Relaxed point defects in Sc3Ga5O12 (Ia-3d)

Each is one defect in a periodic cell, named by the atoms that it adds and removes. Nearby atoms may have rearranged, and its site needn't be the most stable one. Unless it was free, the lattice is the bulk crystal's, which may come from another functional.

One interstitial Cr atom (CrGa20O48Sc12, charge +4, atomic moments summing to 1.8 μB), loosely relaxed in r2SCAN:
81
Lattice="5.975 5.975 -5.975 5.975 5.975 5.975 5.975 -5.975 -5.975" pbc="T T T"
O 11.447 0.722 -9.929
Ga 10.342 -0.548 -8.786
O 13.105 2.248 -8.708
O 9.451 1.082 -8.153
Cr 11.258 1.725 -8.239
O 8.215 3.209 -7.18
Ga 13.326 2.504 -6.832
O 7.812 -0.31 -6.74
O 11.521 1.902 -6.413
O 12.821 4.246 -6.33
O 6.618 -4.217 -6.154
Ga 9.105 -1.468 -6.118
Ga 8.969 4.426 -6.037
Sc 14.931 4.661 -6.042
Ga 17.863 5.944 -5.951
Sc 8.803 1.443 -5.929
O 6.667 1.769 -5.693
O 10.185 -0.223 -5.308
O 13.648 6.431 -5.304
O 7.756 5.607 -5.229
O 8.404 -2.718 -4.991
O 13.943 2.568 -4.819
O 9.662 3.222 -4.847
Sc 5.952 -2.852 -4.6
Ga 5.905 2.941 -4.514
Sc 11.849 3.11 -4.466
O 11.589 5.279 -4.231
O 6.255 -0.82 -4.141
O 12.209 0.683 -4.078
O 15.048 4.789 -3.917
O 4.411 2.078 -3.836
O 8.606 1.173 -3.744
O 9.224 7.153 -3.71
O 13.153 8.209 -3.317
O 6.948 3.675 -3.223
Ga 14.777 3.006 -3.071
Sc 7.513 5.938 -3.09
Sc 13.352 5.994 -3.131
Sc 4.483 0.016 -3.046
Ga 7.45 -0.037 -2.999
Sc 10.455 0.053 -3.017
Ga 8.928 2.951 -3.028
Ga 10.426 5.98 -2.98
O 4.79 -2.632 -2.705
O 10.738 2.253 -2.724
O 13.041 3.753 -2.702
O 8.732 -1.171 -2.381
O 9.172 4.792 -2.337
O 2.619 1.37 -2.082
O 6.196 0.814 -1.927
O 5.871 5.745 -1.777
O 11.632 6.721 -1.845
O 4.036 3.806 -1.65
Ga 11.963 2.867 -1.518
Sc 12.054 9.004 -1.512
Sc 6.145 2.907 -1.402
O 8.251 2.692 -1.236
O 9.33 8.701 -1.064
O 4.14 -0.345 -0.805
O 10.106 0.351 -0.69
O 7.904 6.472 -0.54
O 11.276 4.11 -0.388
Ga 5.931 -0.021 -0.103
Sc 8.977 4.533 -0.128
Ga 12.006 5.895 -0.091
Ga 8.96 1.576 0.03
Sc 2.902 1.372 0.076
Ga 6.093 5.96 0.144
O 5.127 1.866 0.205
O 6.731 4.13 0.271
O 11.196 10.123 0.264
Ga 9.318 7.506 0.407
O 10.235 6.006 0.66
O 9.62 2.859 1.134
Ga 5.953 2.932 1.467
O 8.717 4.923 2.459
O 4.862 3.628 2.753
Ga 3.057 3.025 2.855
Ga 8.868 3.06 2.927
Ga 7.47 6.08 3.116
O 6.266 5.264 4.215

One interstitial Cr atom (CrGa20O48Sc12, charge +2, atomic moments summing to 3.5 μB), loosely relaxed in r2SCAN:
81
Lattice="5.975 5.975 -5.975 5.975 5.975 5.975 5.975 -5.975 -5.975" pbc="T T T"
O 11.449 0.98 -10.311
Ga 10.473 0.09 -8.997
O 13.032 2.649 -8.846
O 9.24 1.212 -8.232
Ga 11.884 3.056 -7.468
O 8.196 3.314 -7.08
O 7.809 -0.335 -6.678
O 6.905 -4.315 -6.394
O 11.238 1.814 -6.317
O 12.642 4.176 -6.259
Ga 9.022 -1.51 -6
Ga 6.004 -0.013 -5.987
Ga 11.934 0.012 -5.988
Sc 8.949 1.483 -5.972
Sc 14.921 4.483 -5.986
Ga 8.928 4.486 -5.873
Ga 11.926 5.958 -5.944
O 6.718 1.784 -5.687
O 10.158 -0.289 -5.274
O 13.731 6.259 -5.223
O 7.635 5.523 -5.022
O 8.554 -2.876 -4.874
O 14.23 2.713 -4.848
O 9.69 3.251 -4.754
Ga 6.016 2.977 -4.504
Sc 11.959 2.969 -4.478
Sc 5.582 -2.721 -4.396
O 6.254 -0.701 -4.16
O 12.243 0.745 -4.2
O 11.622 5.248 -4.151
Cr 7.399 7.292 -4.235
O 8.693 1.107 -3.7
O 15.27 4.861 -3.75
O 4.821 2.255 -3.336
O 9.112 7.047 -3.349
O 13.082 8.25 -3.258
O 7.201 3.504 -3.203
Sc 4.449 0.052 -3.057
Ga 14.987 3.061 -3.097
Ga 7.455 -0.016 -2.954
Sc 10.463 -0.016 -3.014
Sc 13.453 5.972 -2.996
Ga 9.053 2.834 -2.921
Ga 10.476 5.905 -2.912
Ga 14.821 9.018 -2.906
O 10.853 2.197 -2.658
O 13.16 3.712 -2.711
O 4.663 -2.157 -2.616
Sc 7.608 5.446 -2.643
O 2.755 1.221 -2.404
O 8.691 -1.158 -2.253
O 9.397 4.623 -2.134
O 5.696 5.28 -1.886
O 6.205 0.677 -1.805
O 11.678 6.672 -1.793
Sc 6.001 2.869 -1.508
Ga 12.051 2.931 -1.473
Sc 11.948 8.947 -1.489
O 3.797 3.346 -1.295
O 9.695 8.686 -1.158
O 8.23 2.622 -1.139
O 4.073 -0.265 -0.659
O 10.112 0.297 -0.728
O 7.794 6.24 -0.694
Sc 3.172 1.6 -0.372
O 11.29 4.092 -0.274
Ga 11.886 -0.043 -0.084
Ga 8.993 7.456 -0.009
Ga 8.956 1.467 0.062
Sc 8.893 4.45 0.079
O 6.664 4.153 0.232
O 5.247 1.803 0.292
O 11.233 10.131 0.305
O 10.141 6.21 0.692
O 9.532 2.773 1.224
Ga 5.973 3.002 1.478
O 8.607 4.831 2.262
O 4.832 3.72 2.707
Ga 3.06 3.054 3.026
Ga 7.443 6.03 2.98
O 6.276 5.245 4.14

One interstitial Cr atom (CrGa20O48Sc12), loosely relaxed in r2SCAN:
81
Lattice="5.975 5.975 -5.975 5.975 5.975 5.975 5.975 -5.975 -5.975" pbc="T T T"
O 11.621 0.693 -10.187
Ga 10.467 0 -8.952
O 13.168 2.329 -8.649
O 9.259 1.179 -8.242
Ga 11.936 2.994 -7.478
O 8.231 3.285 -7.135
O 7.785 -0.298 -6.695
O 6.653 -4.206 -6.295
O 11.231 1.809 -6.274
O 12.681 4.15 -6.271
Ga 8.969 -1.502 -5.991
Ga 11.932 -0.011 -5.951
Sc 8.964 1.494 -5.976
Ga 8.974 4.491 -5.976
Sc 14.926 4.483 -5.963
Ga 11.977 5.956 -5.985
O 6.704 1.814 -5.699
O 7.736 5.65 -5.291
O 10.126 -0.295 -5.248
O 13.766 6.251 -5.245
O 8.298 -2.671 -4.76
O 14.209 2.712 -4.804
O 9.684 3.285 -4.797
Sc 5.775 -2.796 -4.478
Ga 5.979 2.976 -4.49
Sc 11.951 2.988 -4.481
O 6.252 -0.651 -4.168
O 12.227 0.731 -4.161
O 11.654 5.254 -4.165
O 8.687 1.171 -3.718
O 15.236 4.815 -3.718
O 9.282 7.193 -3.656
O 4.804 2.265 -3.294
O 7.157 3.632 -3.264
O 13.121 8.234 -3.263
Sc 4.482 0.014 -3.007
Ga 7.476 0.011 -2.992
Sc 10.457 0.013 -3
Ga 8.984 2.958 -2.976
Ga 14.951 3.007 -3.016
Ga 10.449 5.961 -2.982
Sc 13.445 5.974 -2.986
Ga 14.908 8.975 -2.967
Ga 9.023 -2.925 -2.929
Sc 7.474 5.766 -2.787
O 10.79 2.257 -2.69
O 13.13 3.707 -2.691
O 4.749 -2.238 -2.643
O 8.682 -1.145 -2.253
O 2.711 1.182 -2.342
O 9.308 4.75 -2.238
O 6.282 0.721 -1.814
O 5.636 5.229 -1.771
O 11.654 6.704 -1.824
Sc 5.996 2.965 -1.495
Ga 11.949 3.002 -1.484
Sc 11.962 8.952 -1.495
O 8.24 2.68 -1.173
O 3.74 3.333 -1.226
O 9.7 8.679 -1.149
O 4.209 -0.343 -0.745
O 10.11 0.287 -0.735
O 7.783 6.253 -0.652
O 11.201 4.209 -0.341
Sc 3.194 1.497 -0.206
Ga 11.888 -0.057 -0.059
Ga 8.95 1.487 0.005
Sc 8.947 4.48 0.021
Ga 11.94 6 -0.018
Ga 8.96 7.477 0.01
O 5.329 1.807 0.276
O 6.696 4.161 0.303
O 11.215 10.112 0.286
O 10.134 6.279 0.721
O 9.606 2.715 1.181
Cr 1.498 1.493 1.494
Ga 5.988 2.986 1.501
O 8.655 4.804 2.266
O 4.829 3.725 2.703
Ga 7.46 5.981 2.976
O 6.259 5.243 4.137

One interstitial Cr atom (CrGa20O48Sc12, charge +6), loosely relaxed in r2SCAN:
81
Lattice="5.975 5.975 -5.975 5.975 5.975 5.975 5.975 -5.975 -5.975" pbc="T T T"
O 11.293 0.888 -9.866
Ga 10.72 -0.93 -9.238
O 13.064 2.227 -8.774
O 10.784 3.266 -8.578
Cr 10.999 1.522 -8.158
O 9.392 1.152 -8.11
Ga 12.555 3.773 -7.922
O 11.747 -0.172 -7.84
O 8.232 3.212 -7.199
O 7.8 -0.271 -6.638
O 11.379 1.806 -6.543
O 6.553 -4.213 -6.157
O 12.551 4.177 -6.196
Ga 9.148 -1.435 -6.124
Ga 8.943 4.436 -5.998
Sc 8.808 1.482 -5.859
Sc 14.846 4.529 -5.909
O 6.684 1.821 -5.686
O 10.231 -0.155 -5.316
O 13.645 6.349 -5.306
O 7.735 5.644 -5.194
O 5.148 4.413 -5.11
O 8.466 -2.712 -4.995
O 14.202 2.691 -4.822
O 9.67 3.214 -4.828
Sc 5.824 -2.981 -4.614
Ga 6.029 2.923 -4.454
Sc 11.983 3.038 -4.482
O 11.63 5.255 -4.162
O 12.287 0.75 -4.122
O 6.147 -0.926 -3.938
O 14.98 4.897 -3.779
O 8.666 1.156 -3.72
O 9.273 7.144 -3.654
O 4.747 2.22 -3.348
O 13.08 8.258 -3.34
O 7.021 3.785 -3.159
Ga 7.43 0.075 -3.055
Sc 10.53 0.08 -3.057
Sc 13.366 5.967 -3.1
Sc 4.426 0.22 -3.014
Ga 9.006 2.983 -2.976
Ga 14.843 3.007 -3.017
Ga 10.484 5.963 -2.952
Sc 7.629 5.968 -2.941
O 10.776 2.223 -2.709
O 13.073 3.709 -2.687
O 9.271 4.78 -2.281
O 8.313 -1.349 -2.239
O 2.633 1.352 -2.085
O 6.234 0.714 -1.824
O 11.68 6.721 -1.821
O 4.1 3.856 -1.622
Sc 11.966 8.88 -1.609
Sc 6.083 2.792 -1.472
Ga 11.943 2.934 -1.502
O 8.274 2.654 -1.229
O 9.797 8.794 -1.148
O 4.112 -0.336 -0.775
O 10.075 0.217 -0.74
O 7.889 6.276 -0.684
O 11.229 4.154 -0.327
Sc 9.003 4.515 -0.08
Ga 11.948 5.939 -0.057
Ga 5.86 0.034 0.027
Ga 11.904 -0.038 -0.038
Ga 8.951 1.489 0.003
Ga 9.07 7.525 -0.014
Sc 2.89 1.385 0.113
Ga 6.14 5.925 0.117
O 5.093 1.856 0.234
O 6.71 4.121 0.204
O 10.217 6.278 0.701
O 9.576 2.791 1.178
Ga 5.897 3.01 1.42
O 8.725 4.972 2.369
O 4.801 3.808 2.655
Ga 3.091 2.993 2.885
Ga 8.766 3.188 2.895
Ga 7.476 6.076 3.131
O 6.279 5.198 4.222

One interstitial Cr atom (CrGa20O48Sc12, charge +1, atomic moments summing to 2.6 μB), loosely relaxed in r2SCAN:
81
Lattice="5.975 5.975 -5.975 5.975 5.975 5.975 5.975 -5.975 -5.975" pbc="T T T"
O 11.551 0.82 -10.218
Ga 10.468 0.019 -8.972
Ga 8.953 2.985 -8.931
O 13.15 2.444 -8.71
O 9.27 1.19 -8.237
Ga 11.927 2.995 -7.467
O 8.242 3.29 -7.141
O 7.783 -0.277 -6.733
O 6.691 -4.155 -6.301
O 11.245 1.798 -6.277
O 12.664 4.157 -6.268
Ga 8.96 -1.479 -6.017
Sc 8.949 1.496 -5.988
Ga 8.995 4.48 -5.98
Sc 14.928 4.497 -5.976
Ga 11.954 5.949 -5.975
Ga 11.893 -0.02 -5.879
O 6.685 1.817 -5.716
O 7.772 5.717 -5.412
O 13.755 6.267 -5.252
O 10.1 -0.284 -5.244
O 8.235 -2.646 -4.825
O 14.224 2.717 -4.823
O 9.684 3.282 -4.791
Sc 5.897 -2.815 -4.516
Ga 5.94 2.958 -4.505
Sc 11.956 3 -4.491
O 6.253 -0.683 -4.178
O 11.634 5.259 -4.177
O 12.225 0.736 -4.136
Cr 7.49 6.964 -3.965
O 9.401 7.267 -3.851
O 8.683 1.151 -3.728
O 15.239 4.819 -3.719
O 4.778 2.247 -3.289
O 7.151 3.501 -3.251
O 13.121 8.238 -3.274
Ga 9.021 -2.878 -3.02
Sc 4.48 0.014 -2.997
Ga 7.472 -0.001 -3.004
Sc 10.453 0.014 -2.989
Ga 9.019 2.895 -2.97
Ga 14.925 3.011 -3.028
Ga 10.424 5.992 -3.016
Sc 13.429 5.985 -3
O 4.785 -2.244 -2.69
O 10.8 2.234 -2.689
O 13.117 3.722 -2.722
O 8.684 -1.138 -2.254
O 2.696 1.187 -2.309
Sc 7.452 5.272 -2.289
O 9.401 4.715 -2.197
O 6.265 0.697 -1.821
O 11.631 6.697 -1.838
O 5.507 5.157 -1.72
Sc 5.915 2.835 -1.476
Ga 11.96 3.002 -1.504
Sc 11.956 8.973 -1.507
O 8.257 2.697 -1.158
O 3.68 3.261 -1.206
O 9.686 8.668 -1.206
O 4.172 -0.286 -0.746
O 10.11 0.297 -0.734
O 7.779 6.236 -0.53
O 11.242 4.175 -0.285
Sc 3.062 1.532 -0.165
Ga 11.898 0.014 -0.085
Ga 8.957 1.497 0.018
Ga 11.947 6 -0.04
Ga 8.993 7.488 0.001
Sc 9.016 4.461 0.154
O 5.289 1.808 0.255
O 6.699 4.156 0.299
O 11.224 10.147 0.298
O 10.151 6.273 0.724
O 9.658 2.721 1.197
Ga 5.985 2.977 1.486
O 8.673 4.808 2.293
O 4.833 3.747 2.674
Ga 7.456 5.982 2.993
O 6.252 5.238 4.14

One interstitial Cr atom (CrGa20O48Sc12, charge +3, atomic moments summing to 2.7 μB), loosely relaxed in r2SCAN:
81
Lattice="5.975 5.975 -5.975 5.975 5.975 5.975 5.975 -5.975 -5.975" pbc="T T T"
O 11.977 0.314 -9.996
O 12.987 2.653 -8.983
Ga 10.495 -0.044 -8.899
O 9.3 1.171 -8.244
Ga 11.889 3.011 -7.501
O 8.206 3.316 -7.114
O 7.778 -0.351 -6.685
O 11.231 1.795 -6.309
O 12.701 4.12 -6.301
Ga 8.994 -1.544 -6.028
Ga 9.019 4.513 -6.002
Sc 14.925 4.472 -5.955
Ga 12.02 5.911 -5.987
O 6.296 -4.038 -5.94
Ga 11.894 -0.031 -5.897
Sc 8.951 1.486 -5.95
O 6.729 1.792 -5.698
O 7.921 5.994 -5.644
O 10.102 -0.343 -5.214
O 13.751 6.236 -5.214
O 8.636 -3.025 -4.928
O 14.182 2.706 -4.78
O 9.673 3.317 -4.788
Sc 5.558 -2.581 -4.474
Ga 6 2.949 -4.489
Sc 11.967 2.966 -4.472
Cr 7.466 7.46 -4.474
O 6.259 -0.657 -4.196
O 12.217 0.745 -4.166
O 11.607 5.252 -4.161
O 8.691 1.177 -3.735
O 15.271 4.819 -3.734
O 4.819 2.244 -3.3
O 7.189 3.626 -3.264
O 8.931 7.006 -3.304
O 13.134 8.199 -3.253
Ga 14.958 3.029 -3.051
Ga 7.483 0.02 -3.006
Sc 10.455 0.004 -2.991
Sc 4.479 0.058 -3.049
Ga 9.014 2.908 -2.959
Sc 13.443 5.984 -2.993
Ga 10.414 5.91 -2.947
Ga 9.025 9.017 -2.914
Ga 14.865 8.974 -2.927
O 4.681 -2.185 -2.639
O 10.802 2.223 -2.644
O 13.128 3.688 -2.643
Sc 7.467 5.55 -2.564
O 8.706 -1.145 -2.325
O 2.702 1.204 -2.333
O 9.302 4.675 -2.17
O 6.296 0.723 -1.822
O 11.613 6.721 -1.836
O 5.632 5.156 -1.689
Sc 6.044 2.909 -1.488
Sc 11.963 8.941 -1.487
Ga 11.912 3.037 -1.446
O 3.797 3.318 -1.286
O 8.228 2.66 -1.147
O 9.614 8.699 -1.127
O 4.279 -0.35 -0.803
O 10.096 0.246 -0.647
O 7.745 6.249 -0.64
Sc 3.402 1.485 -0.408
O 11.137 4.272 -0.333
Ga 11.883 11.874 -0.056
Ga 8.932 1.471 0.033
Ga 11.928 6.037 -0.045
Ga 8.935 7.474 0.035
Sc 8.89 4.472 0.076
O 5.326 1.763 0.291
O 6.705 4.135 0.328
O 11.292 10.087 0.262
O 10.116 6.286 0.74
O 9.609 2.696 1.223
Ga 6.002 2.953 1.515
O 8.64 4.811 2.262
O 4.838 3.633 2.74
Ga 7.451 5.992 2.965
O 6.228 5.31 4.131

One interstitial Cr atom (CrGa20O48Sc12, charge +5, atomic moments summing to 0.9 μB), loosely relaxed in r2SCAN:
81
Lattice="5.975 5.975 -5.975 5.975 5.975 5.975 5.975 -5.975 -5.975" pbc="T T T"
O 11.276 0.791 -10.013
Ga 10.715 -0.98 -9.299
O 13.028 2.124 -8.845
Cr 10.994 1.429 -8.284
O 9.363 1.192 -8.205
O 11.724 -0.187 -7.886
Ga 12.492 3.413 -7.608
O 8.255 3.232 -7.178
O 7.828 -0.26 -6.702
O 11.505 1.892 -6.59
Ga 9.165 -1.42 -6.151
O 6.571 -4.195 -6.15
O 12.629 4.254 -6.055
Ga 8.956 4.44 -5.968
Ga 17.846 5.967 -5.969
Sc 8.819 1.483 -5.869
Sc 14.829 4.528 -5.912
O 6.708 1.83 -5.708
O 10.231 -0.118 -5.349
O 7.735 5.645 -5.187
O 13.642 6.434 -5.232
O 8.47 -2.683 -5.005
O 14.204 2.657 -4.82
O 9.65 3.188 -4.803
Sc 5.85 -2.891 -4.605
Ga 6.027 2.875 -4.454
Sc 11.979 3.051 -4.449
O 6.174 -0.779 -4.138
O 12.29 0.756 -4.111
O 11.622 5.283 -4.121
O 14.96 4.868 -3.792
O 8.649 1.087 -3.669
O 9.285 7.157 -3.653
O 4.747 2.189 -3.345
O 13.068 8.344 -3.313
O 7.014 3.754 -3.164
Sc 10.542 0.102 -3.084
Sc 13.377 5.99 -3.078
Ga 7.413 -0.039 -3.004
Sc 4.455 0.177 -3.028
Ga 8.984 2.947 -2.959
Ga 14.844 2.984 -3.019
Sc 7.641 5.955 -2.967
Ga 10.483 5.978 -2.909
O 4.879 -2.644 -2.655
O 10.767 2.22 -2.69
O 13.072 3.686 -2.69
O 9.261 4.767 -2.301
O 8.146 -1.511 -2.183
O 2.637 1.348 -2.063
O 6.232 0.689 -1.804
O 11.687 6.746 -1.801
O 4.108 3.84 -1.644
Sc 11.972 8.923 -1.592
Sc 6.078 2.774 -1.461
Ga 11.944 2.931 -1.49
O 8.263 2.662 -1.206
O 9.795 8.791 -1.158
O 4.126 -0.326 -0.726
O 10.032 0.201 -0.745
O 7.895 6.29 -0.734
O 11.217 4.173 -0.366
Sc 8.996 4.525 -0.098
Ga 8.968 1.511 0.029
Ga 11.973 5.947 -0.031
Ga 9.08 7.521 -0.026
Ga 5.875 0.071 0.062
Sc 2.881 1.393 0.118
Ga 6.133 6.032 0.069
O 6.683 4.186 0.18
O 5.098 1.894 0.253
O 10.189 6.267 0.678
O 11.119 10.322 0.819
O 9.595 2.831 1.175
Ga 5.904 3.077 1.424
O 8.731 4.978 2.393
O 4.767 3.859 2.645
Ga 3.072 3.001 2.879
Ga 8.822 3.187 2.925
Ga 7.481 6.077 3.15
O 6.273 5.227 4.248
